Relaxed structures from a DFT study of the step SbH3(g) → SbH2* + H* (at two bonded surface atoms (bare Si and bare Si)) on otherwise H-covered Si(110)

They can include metastable forms, forms that only their symmetry keeps from distorting, and reference structures, such as a clean host or a free molecule. Many lattices were held, and may come from another functional. Learned potentials proposed many of the starting structures, and made any amorphous part.

A slab (25 H, 1 Sb and 60 Si atoms), relaxed in r2SCAN+rVV10 with the first 24 atoms held:
86
Lattice="11.5311 0 0 0 10.8716 0 0 0 22" pbc="T T F"
H 0 0.499 4.75
H 3.844 0.499 4.75
H 7.687 0.499 4.75
H 1.922 3.578 4.75
H 5.766 3.578 4.75
H 9.609 3.578 4.75
H 0 5.934 4.75
H 3.844 5.934 4.75
H 7.687 5.934 4.75
H 1.922 9.014 4.75
H 5.766 9.014 4.75
H 9.609 9.014 4.75
Si 0 1.359 5.967
Si 3.844 1.359 5.967
Si 7.687 1.359 5.967
Si 1.922 2.718 5.967
Si 5.766 2.718 5.967
Si 9.609 2.718 5.967
Si 0 6.795 5.967
Si 3.844 6.795 5.967
Si 7.687 6.795 5.967
Si 1.922 8.154 5.967
Si 5.766 8.154 5.967
Si 9.609 8.154 5.967
Si 0.001 -0.001 7.877
Si 3.844 0.001 7.885
Si 1.923 4.076 7.878
Si 5.764 4.076 7.878
Si 9.609 4.078 7.878
Si 0.001 5.434 7.877
Si 3.843 5.435 7.878
Si 7.686 5.434 7.877
Si 1.923 9.515 7.877
Si 5.764 9.515 7.877
Si 9.609 9.517 7.875
Si 7.686 10.869 7.876
Si 0.001 1.357 9.794
Si 3.844 1.351 9.816
Si 7.683 1.356 9.792
Si 1.924 2.713 9.793
Si 5.763 2.715 9.795
Si 9.607 2.71 9.789
Si -0.001 6.8 9.788
Si 3.844 6.799 9.794
Si 7.689 6.802 9.789
Si 1.923 8.157 9.795
Si 5.765 8.157 9.794
Si 9.61 8.159 9.791
Si 0 -0.001 11.714
Si 7.687 0.001 11.713
Si 1.92 4.083 11.7
Si 5.77 4.088 11.702
Si 9.606 4.07 11.701
Si 3.844 5.44 11.711
Si 7.692 5.438 11.7
Si 11.523 5.427 11.693
Si 1.919 9.509 11.72
Si 5.766 9.511 11.717
Si 9.608 9.514 11.713
Si 3.843 10.866 11.751
Si 0.007 1.375 13.618
Si 7.686 1.375 13.617
Si 1.927 2.72 13.606
Si 5.768 2.727 13.61
Si 9.611 2.712 13.615
Si 3.836 6.802 13.627
Si 7.69 6.792 13.615
Si 11.514 6.778 13.605
Si 1.897 8.12 13.613
Si 5.769 8.129 13.616
Si 9.607 8.138 13.616
Si 3.853 1.387 13.651
H 0.015 0.506 14.836
H 7.695 0.501 14.829
H 1.926 3.589 14.823
H 5.766 3.591 14.829
H 9.61 3.588 14.826
H 3.84 5.926 14.838
H 7.692 5.917 14.826
H 11.513 5.906 14.819
H 1.851 8.975 14.834
H 5.794 9 14.832
H 9.617 9.002 14.835
Sb 3.831 0.218 15.996
H 5.511 0.529 16.199
H 3.454 1.758 16.674

A slab (25 H, 1 Sb and 60 Si atoms), relaxed in rev-vdW-DF2 with the first 24 atoms held:
86
Lattice="11.5311 0 0 0 10.8716 0 0 0 22" pbc="T T F"
H 0 0.499 4.75
H 3.844 0.499 4.75
H 7.687 0.499 4.75
H 1.922 3.578 4.75
H 5.766 3.578 4.75
H 9.609 3.578 4.75
H 0 5.934 4.75
H 3.844 5.934 4.75
H 7.687 5.934 4.75
H 1.922 9.014 4.75
H 5.766 9.014 4.75
H 9.609 9.014 4.75
Si 0 1.359 5.967
Si 3.844 1.359 5.967
Si 7.687 1.359 5.967
Si 1.922 2.718 5.967
Si 5.766 2.718 5.967
Si 9.609 2.718 5.967
Si 0 6.795 5.967
Si 3.844 6.795 5.967
Si 7.687 6.795 5.967
Si 1.922 8.154 5.967
Si 5.766 8.154 5.967
Si 9.609 8.154 5.967
Si 0.001 0.002 7.891
Si 3.844 0.004 7.899
Si 7.685 0.001 7.889
Si 1.923 4.073 7.892
Si 5.764 4.073 7.892
Si 9.609 4.074 7.891
Si 0.001 5.437 7.89
Si 3.844 5.438 7.892
Si 7.686 5.437 7.891
Si 1.923 9.512 7.891
Si 5.764 9.511 7.891
Si 9.609 9.514 7.889
Si 3.843 1.349 9.842
Si 0.001 1.355 9.821
Si 7.683 1.353 9.818
Si 1.924 2.716 9.819
Si 5.762 2.717 9.822
Si 9.607 2.711 9.815
Si 3.843 6.796 9.82
Si 7.69 6.799 9.815
Si 11.53 6.798 9.814
Si 1.922 8.159 9.82
Si 5.765 8.158 9.82
Si 9.61 8.162 9.818
Si 1.92 4.08 11.739
Si 5.77 4.083 11.741
Si 9.607 4.064 11.741
Si 7.693 5.44 11.738
Si 11.522 5.43 11.731
Si 0 0.004 11.756
Si 3.842 -0.001 11.79
Si 7.686 0.005 11.753
Si 3.844 5.444 11.75
Si 1.918 9.505 11.758
Si 5.765 9.508 11.755
Si 9.609 9.51 11.753
Si 0.008 1.373 13.676
Si 3.851 1.379 13.71
Si 7.684 1.37 13.675
Si 1.93 2.727 13.664
Si 5.766 2.73 13.667
Si 9.61 2.716 13.675
Si 3.837 6.798 13.684
Si 7.691 6.787 13.67
Si 11.513 6.771 13.662
Si 1.896 8.122 13.666
Si 5.77 8.134 13.67
Si 9.607 8.142 13.674
H 0.018 0.483 14.895
H 7.69 0.476 14.888
H 1.931 3.615 14.882
H 5.763 3.615 14.887
H 9.609 3.613 14.886
H 3.842 5.902 14.897
H 7.691 5.893 14.884
H 11.514 5.88 14.877
H 1.847 8.999 14.888
H 5.8 9.023 14.889
H 9.616 9.027 14.895
Sb 3.835 0.159 16.054
H 5.469 0.688 16.347
H 3.228 1.646 16.737

A slab (25 H, 1 Sb and 60 Si atoms), relaxed in PBEsol with the first 24 atoms held:
86
Lattice="11.5311 0 0 0 10.8716 0 0 0 22" pbc="T T F"
H 0 0.499 4.75
H 3.844 0.499 4.75
H 7.687 0.499 4.75
H 1.922 3.578 4.75
H 5.766 3.578 4.75
H 9.609 3.578 4.75
H 0 5.934 4.75
H 3.844 5.934 4.75
H 7.687 5.934 4.75
H 1.922 9.014 4.75
H 5.766 9.014 4.75
H 9.609 9.014 4.75
Si 0 1.359 5.967
Si 3.844 1.359 5.967
Si 7.687 1.359 5.967
Si 1.922 2.718 5.967
Si 5.766 2.718 5.967
Si 9.609 2.718 5.967
Si 0 6.795 5.967
Si 3.844 6.795 5.967
Si 7.687 6.795 5.967
Si 1.922 8.154 5.967
Si 5.766 8.154 5.967
Si 9.609 8.154 5.967
Si 0.001 0 7.878
Si 3.843 0.002 7.885
Si 1.923 4.076 7.879
Si 5.764 4.075 7.879
Si 9.609 4.077 7.879
Si 0.001 5.435 7.878
Si 3.843 5.435 7.879
Si 7.686 5.435 7.878
Si 1.923 9.514 7.878
Si 5.764 9.514 7.878
Si 9.61 9.517 7.876
Si 7.686 10.87 7.877
Si 0.001 1.358 9.796
Si 3.843 1.352 9.815
Si 7.684 1.356 9.795
Si 1.924 2.714 9.796
Si 5.762 2.716 9.797
Si 9.607 2.711 9.791
Si 3.843 6.798 9.795
Si 7.69 6.802 9.791
Si 11.53 6.8 9.792
Si 1.922 8.157 9.796
Si 5.765 8.156 9.795
Si 9.61 8.16 9.793
Si 0 0.001 11.717
Si 7.686 0.002 11.717
Si 1.92 4.083 11.705
Si 5.769 4.087 11.705
Si 9.606 4.069 11.706
Si 3.843 5.441 11.713
Si 7.692 5.439 11.703
Si 11.523 5.429 11.699
Si 1.919 9.509 11.722
Si 5.765 9.511 11.718
Si 9.608 9.514 11.716
Si 3.843 10.868 11.749
Si 0.006 1.375 13.622
Si 7.682 1.375 13.623
Si 1.929 2.717 13.612
Si 5.764 2.725 13.614
Si 9.609 2.71 13.621
Si 3.837 6.803 13.629
Si 7.69 6.794 13.618
Si 11.516 6.781 13.611
Si 1.9 8.124 13.618
Si 5.768 8.133 13.618
Si 9.607 8.139 13.62
Si 3.851 1.379 13.653
H 0.014 0.494 14.849
H 7.681 0.494 14.849
H 1.934 3.59 14.843
H 5.759 3.597 14.845
H 9.609 3.597 14.842
H 3.841 5.917 14.849
H 7.691 5.909 14.841
H 11.515 5.9 14.836
H 1.868 8.994 14.85
H 5.787 9.016 14.847
H 9.614 9.014 14.849
Sb 3.845 0.141 15.956
H 5.468 0.683 16.244
H 3.232 1.608 16.658
